Relaxed point defects in Ag2SrGeSe4 (I-4)

Each is one defect in a periodic cell, named by the atoms that it adds and removes. Nearby atoms may have rearranged, and its site needn't be the most stable one. Unless it was free, the lattice is the bulk crystal's, which may come from another functional.

One Se vacancy (Ag12Ge6Se23Sr6, charge +2), relaxed in r2SCAN:
47
Lattice="3.0358 -9.1075 -6.3268 3.0358 9.1075 -6.3268 9.1075 -3.0358 6.3268" pbc="T T T"
Ge 9.017 -0.069 -9.557
Ag 6.115 -3.228 -9.353
Ag 6.068 3.011 -9.36
Se 7.817 -1.542 -8.099
Se 4.316 -4.698 -7.994
Se 4.348 1.403 -8.036
Ag 3.052 -3.052 -6.302
Ag 15.016 -3.128 -6.276
Ag 9.165 -3.013 -6.344
Sr 6.127 -6.212 -6.131
Sr 6.365 0.221 -6.143
Se 4.35 4.167 -4.742
Se 10.877 -1.957 -4.573
Se 4.649 -1.717 -4.619
Se 4.399 -7.935 -4.463
Se 7.688 -4.217 -4.501
Se 13.724 -4.515 -4.431
Ge 6.147 -2.936 -3.228
Ag 3.01 -0.106 -3.25
Ge 12.087 3.043 -3.18
Ag 9.131 -6.027 -3.06
Ge 12.276 -3.202 -3.102
Ag 9.695 -0.503 -2.763
Ge 5.442 3.591 -2.815
Se 7.265 4.753 -2.075
Se 7.4 -7.794 -1.909
Se 4.923 -4.468 -1.856
Se 1.09 -1.413 -1.881
Se 7.331 -1.291 -1.924
Se 4.904 1.539 -1.897
Se 10.902 -4.542 -1.696
Se 10.811 1.625 -1.729
Ag 6.626 -5.857 -0.449
Sr 2.889 -3.041 -0.173
Ag 11.76 -0.302 -0.209
Sr 8.903 -3.056 0.007
Ag 6.183 0.119 0.046
Sr 8.883 3.174 -0.032
Sr 9.249 -9.039 0.06
Se 4.419 -1.191 1.585
Se 7.35 -4.967 1.819
Se 10.559 -1.348 1.823
Se 10.701 -7.254 1.944
Se 7.642 1.278 1.89
Ag 6.139 -2.758 2.869
Ge 9.129 -0.04 3.209
Se 7.829 -1.555 4.505

One Se vacancy (Ag12Ge6Se23Sr6, charge -2), loosely relaxed in r2SCAN:
47
Lattice="3.0358 -9.1075 -6.3268 3.0358 9.1075 -6.3268 9.1075 -3.0358 6.3268" pbc="T T T"
Ge 9.054 -0.127 -9.562
Ag 5.883 -3.081 -9.295
Ag 6.125 3.018 -9.342
Se 4.137 1.486 -8.206
Se 4.009 -4.574 -7.965
Se 7.729 -1.388 -8.045
Se 7.414 3.531 -7.123
Ag 8.925 -3.264 -6.534
Sr 6.067 -5.989 -6.33
Ag 15.157 -3.017 -6.308
Ag 3.095 -2.549 -6.267
Sr 6.438 0.833 -6.31
Ag 3.043 2.978 -6.252
Sr 5.878 5.848 -6.344
Se 4.873 -1.287 -4.863
Se 10.703 -1.947 -4.778
Se 4.55 -7.841 -4.511
Se 13.627 -4.393 -4.531
Se 7.453 -4.123 -4.535
Se 4.32 4.294 -4.349
Ge 6.069 2.765 -3.463
Ag 8.88 -5.92 -3.245
Ge 12.091 -3.118 -3.229
Ag 3.211 0.021 -3.24
Ag 8.866 6.126 -3.154
Ge 5.821 -2.833 -3.105
Ag 9.735 -0.371 -2.912
Se 7.607 -7.928 -1.973
Se 7.504 -1.299 -1.96
Se 7.219 4.431 -1.99
Se 10.745 -4.542 -1.867
Se 1.315 -1.401 -1.846
Se 11.025 1.607 -1.784
Se 4.777 1.55 -1.722
Ag 6.769 -6.295 -0.227
Ag 6.255 0.075 -0.102
Sr 8.967 3.008 -0.101
Sr 8.964 -2.976 -0.01
Sr 9.387 -9.027 0.151
Se 4.435 -1.288 1.609
Se 7.576 -4.986 1.801
Se 10.94 -7.161 1.918
Se 10.535 -1.263 1.855
Se 7.525 1.269 1.855
Ge 9.259 -6.017 3.159
Ge 9.014 -0.013 3.186
Se 7.76 -1.62 4.467

One Se vacancy (Ag12Ge6Se23Sr6, charge -1, atomic moments summing to 0.7 μB), relaxed in r2SCAN:
47
Lattice="3.0358 -9.1075 -6.3268 3.0358 9.1075 -6.3268 9.1075 -3.0358 6.3268" pbc="T T T"
Ge 9.04 -0.097 -9.585
Ag 6.116 2.922 -9.368
Ag 5.923 -3.033 -9.258
Se 4.156 1.485 -8.143
Se 4.032 -4.599 -8.015
Se 7.712 -1.295 -8.014
Se 7.49 3.696 -7.271
Ag 9.079 -3.087 -6.604
Sr 6.097 -5.914 -6.32
Ag 15.12 -3.016 -6.336
Sr 6.481 0.983 -6.263
Sr 5.744 5.825 -6.341
Ag 3.108 -2.695 -6.25
Ag 3.066 2.941 -6.193
Se 4.859 -1.326 -4.854
Se 10.724 -1.913 -4.714
Se 4.567 -7.83 -4.578
Se 7.667 -4.09 -4.561
Se 13.669 -4.348 -4.484
Se 4.295 4.263 -4.289
Ge 6.04 2.747 -3.419
Ag 9.057 -5.977 -3.269
Ge 6.112 -2.732 -3.305
Ag 3.126 0.024 -3.26
Ge 12.12 -3.114 -3.176
Ag 8.858 6.083 -3.128
Ag 9.723 -0.373 -2.866
Se 7.615 -7.894 -2.044
Se 1.247 -1.408 -1.875
Se 7.442 -1.233 -1.906
Se 7.213 4.387 -1.949
Se 10.783 -4.536 -1.805
Se 4.694 1.528 -1.734
Se 11.028 1.573 -1.724
Ag 6.761 -6.32 -0.269
Sr 9.03 3.068 -0.058
Sr 8.865 -3.07 0.006
Ag 5.996 0.052 -0.009
Sr 9.348 -9.003 0.114
Se 4.365 -1.38 1.635
Se 7.488 -5.074 1.822
Se 10.477 -1.321 1.801
Se 7.554 1.226 1.772
Se 10.906 -7.204 1.938
Ge 9.211 -6.059 3.158
Ge 9.002 -0.047 3.164
Se 7.724 -1.616 4.453

One Ag vacancy (Ag11Ge6Se24Sr6, charge -1), relaxed in r2SCAN:
47
Lattice="3.0358 -9.1075 -6.3268 3.0358 9.1075 -6.3268 9.1075 -3.0358 6.3268" pbc="T T T"
Ag 6.062 -2.779 -9.576
Ag 6.127 2.812 -9.544
Se 4.311 -4.428 -8.28
Se 7.98 -1.533 -8.063
Se 4.229 1.51 -8.054
Sr 5.83 -6.134 -6.352
Sr 12.18 -0.313 -6.351
Ag 9.182 -3.141 -6.274
Sr 6.051 -0.079 -6.325
Ag 9.098 3.025 -6.336
Ag 3.097 3.185 -6.305
Se 7.494 -4.358 -4.559
Se 13.697 -3.962 -4.559
Se 4.575 -8.126 -4.542
Se 4.473 -1.852 -4.505
Se 7.517 1.814 -4.541
Se 4.618 4.437 -4.525
Se 10.509 -1.827 -4.391
Ag 9.112 -6.093 -3.176
Ge 6.001 -3.109 -3.179
Ge 6.054 3.098 -3.169
Ge 6.152 -9.094 -3.109
Ge 12.104 -3.05 -3.101
Ag 2.878 -0.069 -3.119
Ag 8.967 0.018 -3.125
Se 10.894 1.457 -1.877
Se 4.732 1.587 -1.856
Se 4.756 -4.622 -1.82
Se 1.054 -1.544 -1.796
Se 7.166 -1.543 -1.803
Se 7.392 4.531 -1.798
Se 7.41 -7.62 -1.719
Se 10.854 -4.569 -1.747
Sr 3.085 -2.842 -0.05
Ag 12.123 -6.181 -0.017
Sr 9.059 -2.967 0.019
Ag 5.932 0.088 -0.019
Sr 9.34 3.15 0.015
Se 10.612 -7.487 1.75
Se 7.631 1.314 1.686
Se 7.619 -4.895 1.779
Se 10.668 -1.154 1.752
Se 4.688 -1.248 1.919
Ge 9.158 -6.157 3.108
Ge 9.111 0.069 3.095
Ag 6.295 -2.997 3.28
Se 8.179 -1.524 4.548

One Sr vacancy (Ag12Ge6Se24Sr5, charge -2), relaxed in r2SCAN:
47
Lattice="3.0358 -9.1075 -6.3268 3.0358 9.1075 -6.3268 9.1075 -3.0358 6.3268" pbc="T T T"
Ag 6.079 -0.01 -12.628
Ag 6.197 -2.902 -9.352
Ge 9.029 -0.025 -9.424
Ag 5.976 2.9 -9.368
Se 4.241 -4.507 -8.149
Se 7.685 -1.218 -7.92
Se 4.48 1.237 -7.919
Ag 9.035 -2.889 -6.414
Ag 3.174 2.93 -6.402
Sr 6.097 -5.989 -6.349
Sr 12.104 0.024 -6.317
Ag 8.943 2.952 -6.303
Sr 6.066 6.001 -6.347
Ag 3.152 -2.899 -6.232
Se 4.856 -1.594 -4.742
Se 7.308 1.623 -4.738
Se 4.597 -7.837 -4.554
Se 13.644 -4.291 -4.522
Se 7.647 -4.233 -4.528
Se 10.649 -1.801 -4.469
Se 4.495 4.298 -4.471
Ge 6.048 -2.969 -3.26
Ag 3.174 -0.134 -3.274
Ag 8.979 0.103 -3.281
Ge 6.09 2.977 -3.26
Ag 9.105 -6.063 -3.163
Ge 12.149 3.011 -3.177
Ag 9.092 6.052 -3.153
Ge 12.216 -2.989 -3.086
Se 4.84 -4.545 -1.896
Se 7.294 -7.56 -1.833
Se 10.929 -4.583 -1.822
Se 1.249 -1.509 -1.846
Se 7.32 -1.542 -1.798
Se 4.826 1.53 -1.811
Se 10.919 1.464 -1.839
Se 7.261 4.542 -1.834
Sr 9.142 -3.06 -0.006
Ag 6.036 -0.039 -0.013
Sr 9.103 3.033 -0.032
Se 10.677 -7.308 1.823
Se 7.566 -4.894 1.782
Se 4.492 -1.258 1.832
Se 10.663 -1.24 1.815
Se 7.59 1.204 1.787
Ge 9.133 -0.002 3.156
Se 7.868 -1.515 4.524

One Sr vacancy (Ag12Ge6Se24Sr5, charge -1, atomic moments summing to 0.7 μB), relaxed in r2SCAN:
47
Lattice="3.0358 -9.1075 -6.3268 3.0358 9.1075 -6.3268 9.1075 -3.0358 6.3268" pbc="T T T"
Ag 6.165 -2.943 -9.392
Ge 9.037 -0.013 -9.442
Ag 5.987 2.931 -9.396
Se 4.236 -4.509 -8.164
Se 7.688 -1.291 -7.971
Se 4.487 1.286 -7.951
Ag 9.047 -2.901 -6.396
Ag 3.153 2.943 -6.401
Sr 6.083 -5.985 -6.327
Ag 8.939 2.921 -6.297
Sr 6.061 6.007 -6.347
Ag 3.047 9.089 -6.316
Ag 3.196 -2.907 -6.235
Se 4.847 -1.588 -4.717
Se 7.288 1.634 -4.717
Se 4.573 -7.848 -4.547
Se 13.646 -4.287 -4.525
Se 7.653 -4.216 -4.509
Se 10.645 -1.789 -4.461
Se 4.489 4.281 -4.471
Ag 3.164 -0.106 -3.259
Ag 8.971 0.112 -3.269
Ag 9.127 -6.05 -3.155
Ge 6.053 -2.963 -3.233
Ge 6.076 2.981 -3.224
Ag 9.105 6.053 -3.156
Ge 12.214 -2.992 -3.101
Se 4.85 -4.547 -1.886
Se 1.254 -1.506 -1.859
Se 10.939 1.437 -1.858
Se 7.289 -7.557 -1.838
Se 10.949 -4.566 -1.805
Se 7.314 -1.513 -1.796
Se 4.814 1.529 -1.792
Se 7.264 4.56 -1.832
Sr 9.084 -9.081 0.002
Sr 9.109 -3.068 0.006
Ag 6.031 -0.039 0.004
Sr 9.113 3.016 -0.041
Se 10.714 -7.304 1.813
Se 7.553 -4.926 1.793
Se 4.495 -1.261 1.84
Se 10.657 -1.238 1.803
Se 7.577 1.211 1.794
Ge 9.134 -6.101 3.141
Ge 9.123 -0.006 3.145
Se 7.874 -1.522 4.515

One interstitial Ag atom (Ag13Ge6Se24Sr6, charge +1), loosely relaxed in r2SCAN:
49
Lattice="3.0358 -9.1075 -6.3268 3.0358 9.1075 -6.3268 9.1075 -3.0358 6.3268" pbc="T T T"
Ge 8.722 0.171 -9.694
Ag 6.014 -3.205 -9.364
Ag 5.833 3.098 -9.157
Se 7.894 -1.554 -8.309
Se 4.133 1.384 -7.947
Se 4.397 -4.684 -7.833
Ag 9.183 -2.868 -6.385
Ag 3.084 -2.986 -6.258
Sr 6.149 -0.12 -6.326
Sr 6.221 -6.519 -6.184
Sr 11.985 0.205 -6.25
Se 7.493 -4.192 -4.765
Se 7.704 1.802 -4.622
Se 4.032 -7.678 -4.47
Se 10.696 -1.831 -4.509
Se 4.596 4.272 -4.513
Se 13.594 -4.469 -4.42
Se 4.531 -1.745 -4.416
Ag 8.966 -5.809 -3.276
Ge 6.196 3.052 -3.259
Ge 6.071 -3.073 -3.207
Ag 9.124 -0.008 -3.214
Ge 12.121 -3.139 -3.114
Ag 3.16 0.059 -2.973
Ag 9.507 5.618 -3.007
Se 7.286 -7.651 -2.115
Se 7.479 -1.681 -1.855
Se 7.333 4.703 -1.944
Se 10.777 -10.54 -1.789
Se 10.862 -4.682 -1.806
Se 4.924 -4.622 -1.825
Se 1.203 -1.451 -1.782
Se 5.164 1.493 -1.815
Se 10.907 1.536 -1.842
Ag 6.218 -6.24 -0.154
Sr 3.064 -3.114 -0.08
Ag 6.656 0.049 -0.094
Sr 9.022 3.061 -0.099
Ag 12.111 0.13 0.029
Sr 9.355 -2.934 0.071
Ag 11.976 5.856 0.07
Se 3.995 -0.527 1.094
Se 7.765 -4.946 1.616
Se 10.717 -7.314 1.891
Se 7.716 1.311 1.947
Se 10.782 -1.166 2.001
Ag 5.966 -0.749 2.727
Ge 9.177 -6.072 3.162
Ge 9.254 0.043 3.312

One interstitial Ge atom (Ag12Ge7Se24Sr6, charge +2), loosely relaxed in r2SCAN:
49
Lattice="3.0358 -9.1075 -6.3268 3.0358 9.1075 -6.3268 9.1075 -3.0358 6.3268" pbc="T T T"
Ag 6.079 -2.926 -9.714
Ag 5.967 2.989 -9.61
Ge 9.019 0.09 -9.39
Se 7.846 -1.568 -8.204
Se 4.333 1.36 -8.192
Se 4.64 -4.406 -7.962
Ag 3.167 2.931 -6.432
Ag 3.188 8.765 -6.378
Ag 9.146 -2.694 -6.25
Sr 6.272 0.125 -6.294
Sr 6.049 6.132 -6.271
Ag 3.156 -3.032 -6.228
Sr 6.209 -5.951 -5.923
Se 13.545 -4.405 -4.778
Se 4.487 -7.978 -4.56
Se 4.511 4.24 -4.561
Se 4.602 -1.63 -4.539
Se 10.704 -1.698 -4.432
Se 7.714 -3.953 -4.324
Se 7.637 1.926 -4.318
Se 10.588 -7.939 -4.091
Ag 2.926 0.112 -3.385
Ag 8.764 5.18 -3.394
Ge 12.193 -3.144 -3.268
Ge 6.009 -2.872 -3.093
Ge 5.925 3.032 -3.093
Ag 9.093 -0.004 -2.986
Ag 8.825 -5.895 -2.865
Se 11.079 -4.791 -1.956
Se 1.366 -1.567 -1.972
Se 4.706 -4.484 -1.901
Se 11.005 1.511 -1.851
Se 4.488 1.633 -1.81
Se 7.06 -7.468 -1.648
Se 7.209 -1.374 -1.644
Se 7.069 4.499 -1.594
Sr 9.389 -2.992 -0.318
Sr 9.06 -9.172 -0.177
Ag 5.468 -0.078 -0.17
Sr 8.94 2.698 -0.064
Ag 5.817 -5.662 0.152
Se 10.599 -7.378 1.65
Se 7.81 -4.715 1.663
Se 10.531 -1.063 1.712
Ge 7.292 -1.404 2.034
Se 4.65 -1.241 2.018
Ge 9.177 -6.119 3.077
Ge 9.439 0.217 3.417
Se 8.157 -1.491 4.513

One interstitial Ge atom (Ag12Ge7Se24Sr6, charge +1, atomic moments summing to 0.6 μB), loosely relaxed in r2SCAN:
49
Lattice="3.0358 -9.1075 -6.3268 3.0358 9.1075 -6.3268 9.1075 -3.0358 6.3268" pbc="T T T"
Ag 6.094 -2.896 -9.728
Ge 8.999 0.127 -9.424
Se 7.76 -1.522 -8.173
Se 4.325 1.379 -8.215
Se 4.621 -4.404 -8.043
Ag 3.193 2.97 -6.445
Ag 3.154 8.862 -6.382
Ag 3.223 -3.043 -6.256
Ag 9.056 -2.686 -6.256
Sr 6.212 0.146 -6.272
Ag 8.858 3.412 -6.169
Sr 6.143 -5.902 -5.948
Se 13.53 -4.389 -4.789
Se 4.397 -7.868 -4.583
Se 4.551 4.256 -4.558
Se 4.617 -1.658 -4.502
Se 10.696 -1.707 -4.481
Se 7.733 -4.015 -4.292
Se 7.628 1.913 -4.295
Ag 8.666 5.249 -3.443
Ag 2.894 -6.077 -3.343
Ge 12.177 -3.132 -3.277
Ag 2.94 0.071 -3.305
Ge 6.043 -2.904 -3.072
Ge 5.923 3.026 -3.063
Ag 9.105 -0.034 -3.013
Ag 8.868 -5.975 -2.813
Se 11.071 -4.755 -1.929
Se 4.702 -4.485 -1.89
Se 1.356 -1.58 -1.908
Se 11.007 1.495 -1.863
Se 4.507 1.616 -1.756
Se 7.06 -7.443 -1.573
Se 7.242 -1.395 -1.64
Se 7.048 4.496 -1.569
Sr 9.083 -9.165 -0.203
Sr 9.374 -3.01 -0.232
Ag 5.52 -0.082 -0.113
Sr 8.958 2.715 -0.091
Sr 3.086 -2.949 0.091
Se 10.605 -7.337 1.628
Se 7.773 -4.722 1.724
Se 10.651 -1.097 1.713
Ge 7.332 -1.518 1.951
Se 4.772 -1.343 2.079
Se 7.559 1.141 2.121
Ge 9.183 -6.109 3.088
Ge 9.43 0.187 3.334
Se 8.109 -1.515 4.427

Se in place of one Ag atom (Ag11Ge6Se25Sr6, charge +1), relaxed in r2SCAN:
48
Lattice="3.0358 -9.1075 -6.3268 3.0358 9.1075 -6.3268 9.1075 -3.0358 6.3268" pbc="T T T"
Ge 9.181 -0.174 -9.45
Ag 6.082 -3.073 -9.378
Se 5.69 3.723 -9.14
Se 4.328 -4.67 -8.06
Se 8.001 -1.711 -8.08
Sr 6.024 0.064 -6.759
Ag 9.254 -3.391 -6.458
Ag 3.371 -2.808 -6.517
Ag 9.099 2.865 -6.383
Sr 6.025 5.92 -6.374
Sr 5.979 -6.395 -6.249
Ag 3.139 -8.927 -6.092
Sr 12.274 0.004 -6.12
Se 7.594 -4.41 -4.672
Se 10.523 -1.915 -4.653
Se 7.478 1.697 -4.7
Se 4.651 -1.641 -4.625
Se 4.495 4.218 -4.495
Se 13.687 -4.279 -4.437
Se 4.53 -7.912 -4.116
Ge 6.211 -2.963 -3.415
Ge 12.03 -3.08 -3.252
Ag 9.134 0.04 -3.337
Ag 9.03 -6.16 -3.159
Ge 6.071 2.968 -3.242
Ag 3.084 -0.01 -3.038
Ge 11.999 3.269 -2.974
Se 7.367 -1.506 -1.958
Se 7.464 4.44 -2.016
Se 10.852 -4.612 -1.852
Se 4.974 -4.452 -1.946
Se 13.033 -1.353 -1.912
Se 4.917 1.476 -1.788
Se 10.777 1.612 -1.814
Se 10.896 -10.675 -1.698
Se 7.414 -7.761 -1.735
Se 1.204 -1.385 -1.653
Sr 9.154 -2.921 -0.062
Ag 6.164 -0.071 -0.036
Ag 11.903 0.112 0.084
Sr 8.986 3.062 0.123
Se 7.612 -4.813 1.706
Se 4.561 -1.322 1.701
Se 10.625 -1.287 1.919
Se 7.564 1.128 1.873
Se 10.663 -6.967 1.985
Ag 6.167 -2.956 3.039
Ge 9.084 -0.059 3.25

Se in place of one Sr atom (Ag12Ge6Se25Sr5, charge +2), loosely relaxed in r2SCAN:
48
Lattice="3.0358 -9.1075 -6.3268 3.0358 9.1075 -6.3268 9.1075 -3.0358 6.3268" pbc="T T T"
Ag 6.013 -3.055 -9.405
Ag 6.102 3.046 -9.385
Se 4.239 -4.601 -8.138
Se 7.711 -1.401 -8.016
Se 4.457 1.331 -7.962
Se 6.032 -0.036 -6.693
Sr 6.059 -6.085 -6.303
Ag 3.131 -3.09 -6.27
Ag 9.083 -3.001 -6.315
Ag 3.07 3.09 -6.262
Ag 8.967 3.085 -6.303
Se 4.647 -1.649 -4.7
Se 13.678 -4.364 -4.556
Se 7.448 1.768 -4.629
Se 4.435 -7.872 -4.502
Se 7.635 -4.25 -4.518
Se 4.526 4.384 -4.499
Se 10.701 -1.816 -4.437
Ag 3.031 -0.019 -3.269
Ge 6.031 -8.952 -3.158
Ge 12.14 -3.217 -3.195
Ge 6.14 -2.932 -3.238
Ag 9.029 0.072 -3.221
Ge 12.191 2.956 -3.193
Ge 5.986 3.052 -3.184
Ag 9.123 -6.077 -3.135
Ag 9.139 6.066 -3.114
Se 4.883 -4.448 -1.891
Se 1.268 -1.547 -1.887
Se 11.004 1.33 -1.894
Se 4.784 1.497 -1.857
Se 7.236 4.616 -1.859
Se 7.239 -7.472 -1.769
Se 7.288 -1.416 -1.829
Se 10.924 -4.611 -1.744
Sr 9.123 2.964 -0.161
Ag 0.025 -0.068 -0.053
Sr 9.101 -9.112 -0.049
Sr 8.985 -3.096 -0.012
Sr 3.103 -2.964 0.004
Ag 6.031 0.047 0.027
Se 10.582 -1.256 1.735
Se 10.715 -7.387 1.818
Se 7.579 1.267 1.791
Se 7.531 -4.946 1.87
Se 4.526 -1.159 1.943
Ge 9.092 -0.017 3.116
Se 7.895 -1.547 4.496

Se in place of one Sr atom (Ag12Ge6Se25Sr5, charge +1, atomic moments summing to 0.7 μB), relaxed in r2SCAN:
48
Lattice="3.0358 -9.1075 -6.3268 3.0358 9.1075 -6.3268 9.1075 -3.0358 6.3268" pbc="T T T"
Ag 5.94 -3.098 -9.583
Se 4.265 -4.595 -8.166
Se 7.672 -1.422 -8.2
Se 4.515 1.351 -8.218
Se 5.975 -0.119 -7.012
Ag 3.07 8.996 -6.389
Sr 6.081 -5.962 -6.265
Ag 3.24 -3.073 -6.252
Ag 8.99 -2.887 -6.263
Ag 3.169 2.97 -6.298
Ag 8.872 3.058 -6.22
Se 13.587 -4.377 -4.662
Se 4.481 -7.859 -4.564
Se 4.687 -1.676 -4.568
Se 7.419 1.74 -4.507
Se 4.546 4.325 -4.524
Se 7.651 -4.22 -4.418
Se 10.671 -1.749 -4.43
Ge 6.049 -8.932 -3.166
Ag 3.153 -5.94 -3.224
Ge 12.118 -3.186 -3.243
Ag 3.074 -0.009 -3.241
Ge 12.186 2.931 -3.182
Ag 9.136 -6.08 -3.064
Ge 6.107 -2.931 -3.144
Ag 8.983 0.085 -3.109
Ge 6.008 3.058 -3.136
Ag 9.14 6.028 -3.039
Se 1.282 -1.577 -1.885
Se 11.053 1.294 -1.853
Se 4.846 -4.454 -1.797
Se 4.755 1.551 -1.782
Se 7.166 4.677 -1.776
Se 7.201 -7.465 -1.728
Se 10.992 -4.607 -1.741
Se 7.293 -1.455 -1.704
Sr 9.074 2.907 -0.249
Sr 9.088 -9.144 -0.086
Sr 9.019 -3.181 0.02
Sr 3.089 -2.926 0.064
Ag 6.027 0.098 0.064
Se 10.657 -7.35 1.729
Se 10.602 -1.281 1.717
Se 7.609 1.292 1.81
Se 7.508 -4.972 1.91
Se 4.557 -1.162 1.983
Ge 9.125 -0.022 3.094
Se 7.932 -1.542 4.493

Se in place of one Ge atom (Ag12Ge5Se25Sr6, charge +2), relaxed in r2SCAN:
48
Lattice="3.0358 -9.1075 -6.3268 3.0358 9.1075 -6.3268 9.1075 -3.0358 6.3268" pbc="T T T"
Ag 5.99 -2.992 -9.46
Ge 9.073 -0.004 -9.49
Ag 6.065 3.044 -9.439
Se 4.279 -4.583 -8.098
Se 7.861 -1.559 -8.147
Se 4.225 1.525 -8.146
Sr 6.092 -6.147 -6.305
Ag 3.065 -3.033 -6.311
Ag 9.084 -3.003 -6.267
Sr 6.098 0.036 -6.336
Sr 6.028 6.04 -6.34
Se 4.504 -7.876 -4.475
Se 7.592 -4.273 -4.516
Se 13.687 -4.252 -4.523
Se 4.569 -1.779 -4.524
Se 10.66 -1.829 -4.535
Se 7.761 1.815 -4.482
Se 4.334 4.258 -4.519
Ag 9.133 -6.094 -3.185
Ge 6.08 -3.015 -3.18
Ag 9.17 -0.082 -3.152
Se 6.055 3.053 -3.179
Ge 12.141 -3.086 -3.149
Ag 2.994 -0.059 -3.149
Se 7.296 -7.589 -1.842
Se 10.919 -4.607 -1.812
Se 4.861 -4.543 -1.817
Se 1.195 -1.512 -1.793
Se 7.324 -1.503 -1.817
Se 4.905 1.355 -1.819
Se 10.912 1.512 -1.843
Se 7.276 4.774 -1.81
Ag 12.103 0.005 -0.051
Ag 12.144 -12.096 -0.008
Sr 9.139 -9.079 -0.018
Ag 6.081 -6.092 -0.05
Sr 9.133 -3.053 0
Sr 9.109 3.101 -0.038
Ag 6.095 -0.055 0.053
Se 10.664 -7.296 1.827
Se 7.559 -4.853 1.808
Se 10.678 -1.254 1.83
Se 4.528 -1.228 1.791
Se 7.639 1.235 1.786
Ge 9.126 -6.065 3.134
Ag 6.101 -3.007 3.141
Ge 9.14 0.002 3.16
Se 7.88 -1.526 4.485

Ag in place of one Se atom (Ag13Ge6Se23Sr6, charge +1), relaxed in r2SCAN:
48
Lattice="3.0358 -9.1075 -6.3268 3.0358 9.1075 -6.3268 9.1075 -3.0358 6.3268" pbc="T T T"
Ag 6.173 -3.226 -9.46
Ge 8.993 -0.014 -9.518
Ag 6.078 2.929 -9.385
Se 4.236 -4.647 -8.156
Se 7.684 -1.37 -8.046
Se 4.323 1.474 -7.989
Sr 6.184 -6.044 -6.371
Ag 8.911 -2.954 -6.36
Ag 15.101 -3.03 -6.303
Sr 6.343 0.429 -5.942
Se 4.662 -1.78 -4.713
Se 4.543 -7.811 -4.573
Se 10.831 -1.981 -4.626
Se 4.591 4.173 -4.63
Se 7.666 -4.271 -4.452
Se 13.811 -4.36 -4.398
Ag 8.581 2.305 -3.749
Ag 3.006 -0.119 -3.353
Ge 6.174 2.892 -3.302
Ge 6.081 -3.003 -3.239
Ge 12.109 2.98 -3.213
Ag 9.169 -6.119 -3.117
Ge 12.281 -3.113 -3.086
Ag 9.334 -0.507 -3.083
Ag 8.83 6.203 -3.004
Se 4.742 1.463 -1.98
Se 7.342 -7.697 -1.86
Se 1.087 -1.475 -1.916
Se 7.208 -1.387 -1.882
Se 10.67 1.512 -1.933
Se 4.812 -4.478 -1.836
Se 10.903 -4.539 -1.761
Se 7.13 4.543 -1.786
Ag 6.38 -5.929 -0.284
Sr 8.91 -3.086 -0.066
Sr 2.903 -2.969 -0.083
Sr 9.206 -9.094 -0.006
Ag 12.139 -6.114 -0.039
Ag 11.996 -0.038 -0.036
Ag 5.911 0.196 -0.008
Sr 9.054 3.191 0.068
Se 10.526 -1.329 1.725
Se 7.385 -4.917 1.844
Se 4.441 -1.215 1.762
Se 7.58 1.22 1.769
Se 10.684 -7.311 1.874
Ge 9.07 -0.067 3.12
Se 7.814 -1.597 4.456

Ag in place of one Se atom (Ag13Ge6Se23Sr6, charge +3), loosely relaxed in r2SCAN:
48
Lattice="3.0358 -9.1075 -6.3268 3.0358 9.1075 -6.3268 9.1075 -3.0358 6.3268" pbc="T T T"
Ge 9.075 -0.218 -9.6
Ag 6.015 -3.353 -9.366
Ag 6.246 2.891 -9.172
Se 7.797 -1.634 -8.131
Se 4.088 -4.7 -8.037
Se 4.299 1.539 -7.887
Sr 5.824 5.925 -6.657
Sr 6.058 -6.076 -6.23
Ag 15.001 -2.895 -6.233
Sr 6.442 0.245 -6.17
Ag 9.078 -2.64 -6.13
Se 4.692 -1.764 -4.759
Se 4.361 4.056 -4.733
Se 11.072 -1.858 -4.604
Se 7.765 -4.261 -4.519
Se 4.551 -7.903 -4.442
Se 13.896 -4.345 -4.267
Ge 6.215 -2.912 -3.338
Ag 3.019 -0.24 -3.322
Ag 9.167 -6.182 -3.099
Ag 8.652 3.011 -3.097
Ge 12.343 -3.111 -2.987
Ag 9.756 -0.371 -2.894
Ge 5.474 3.335 -2.875
Se 7.348 -1.146 -2.16
Se 7.517 -8.038 -1.921
Se 4.759 1.406 -1.87
Se 7.059 4.731 -1.942
Se 5.063 -4.389 -1.836
Se 1.033 -1.316 -1.849
Se 10.832 -4.483 -1.74
Se 10.624 1.812 -1.692
Ag 6.743 -5.982 -0.721
Ag 11.522 -0.192 -0.2
Sr 8.762 -2.918 -0.135
Ag 11.975 -6.043 0.043
Ag 6.103 -0.089 -0.014
Sr 9.518 -8.906 0.085
Sr 8.794 3.497 0.355
Se 4.366 -1.426 1.506
Se 7.464 -5.095 1.625
Se 7.6 1.161 1.746
Se 10.513 -1.429 1.806
Se 10.854 -7.249 2.202
Ag 6.15 -2.916 2.763
Ge 9.04 -0.127 3.144
Ge 9.114 -6.028 3.197
Se 7.705 -1.628 4.433
